Relaxed structures: Im-3m W(110) on P6/mmm TaB2(10-11)

4 cells of W(110) on 2 of TaB2(10-11), with [001] along [1-210]; the film is strained by −2.4% and −4.8% in the plane and +3.0% along its normal. The learned potential PET-MAD placed the film on the substrate, for up to three pairs of terminations. DFT then relaxed up to 6 Å on each side of the interface, with the rest of the substrate held and the rest of the film rigid, and the same atoms of each slab alone.

The interface (B24Ta12W24), relaxed in r2SCAN+rVV10:
60
Lattice="3.082 0 0 0 8.5047 0 0 0 38.4" pbc="T T F"
B 0.002 1.838 6.976
B 1.543 6.091 6.976
B 1.542 2.491 7.252
B 0.001 6.744 7.252
Ta 1.542 0.058 7.382
Ta 0.001 4.311 7.382
B 1.542 3.587 9.018
B 0.001 7.839 9.018
Ta 0.002 1.771 9.373
Ta 1.542 6.023 9.373
B 0 4.177 9.696
B 1.541 8.43 9.696
B 1.541 1.073 11.088
B 0 5.325 11.088
Ta 1.541 3.482 11.43
Ta 0 7.734 11.43
B 0 1.632 11.779
B 1.541 5.884 11.779
B 0 2.749 13.164
B 1.541 7.001 13.164
Ta 1.541 0.907 13.502
Ta 0 5.173 13.479
B 1.541 3.298 13.862
B 0 7.568 13.869
B 0 0.197 15.24
B 1.541 4.454 15.19
Ta 0 2.56 15.617
Ta 1.541 6.847 15.6
B 0 5.008 15.894
B 1.541 0.743 15.971
B 0 6.106 17.343
B 1.541 1.895 17.408
Ta 1.541 4.31 17.495
Ta 0 0.025 17.648
B 0 2.478 18.149
B 1.541 6.652 18.094
W 0.001 5.653 19.742
W 1.543 3.455 20.056
W 1.542 7.802 20.106
W 0.001 1.361 20.179
W 0.001 3.52 22.331
W 1.542 5.609 22.274
W 1.542 1.358 22.416
W 0.001 7.707 22.366
W 1.542 3.489 24.64
W 0.001 5.602 24.638
W 1.542 7.721 24.649
W 0.001 1.358 24.662
W 1.543 1.351 26.942
W 0.002 3.477 26.942
W 1.543 5.603 26.942
W 0.002 7.729 26.942
W 0.005 1.349 29.23
W 1.546 3.475 29.23
W 0.005 5.601 29.23
W 1.546 7.728 29.23
W 1.554 1.348 31.455
W 0.013 3.474 31.455
W 1.554 5.6 31.455
W 0.013 7.726 31.455

The strained slab of Im-3m W(110) alone (W24), relaxed in r2SCAN+rVV10:
24
Lattice="3.082 0 0 0 8.5047 0 0 0 25.6" pbc="T T F"
W 0.008 1.34 7.103
W 1.549 3.467 7.103
W 0.008 5.593 7.103
W 1.549 7.719 7.103
W 1.543 1.341 9.352
W 0.002 3.467 9.352
W 1.543 5.593 9.352
W 0.002 7.719 9.352
W 0.001 1.342 11.653
W 1.542 3.468 11.653
W 0.001 5.594 11.653
W 1.542 7.72 11.653
W 1.541 1.342 13.948
W 0 3.468 13.948
W 1.541 5.594 13.948
W 0 7.721 13.948
W 0.004 1.34 16.236
W 1.545 3.466 16.236
W 0.004 5.593 16.236
W 1.545 7.719 16.236
W 1.552 1.339 18.461
W 0.011 3.465 18.461
W 1.552 5.591 18.461
W 0.011 7.717 18.461
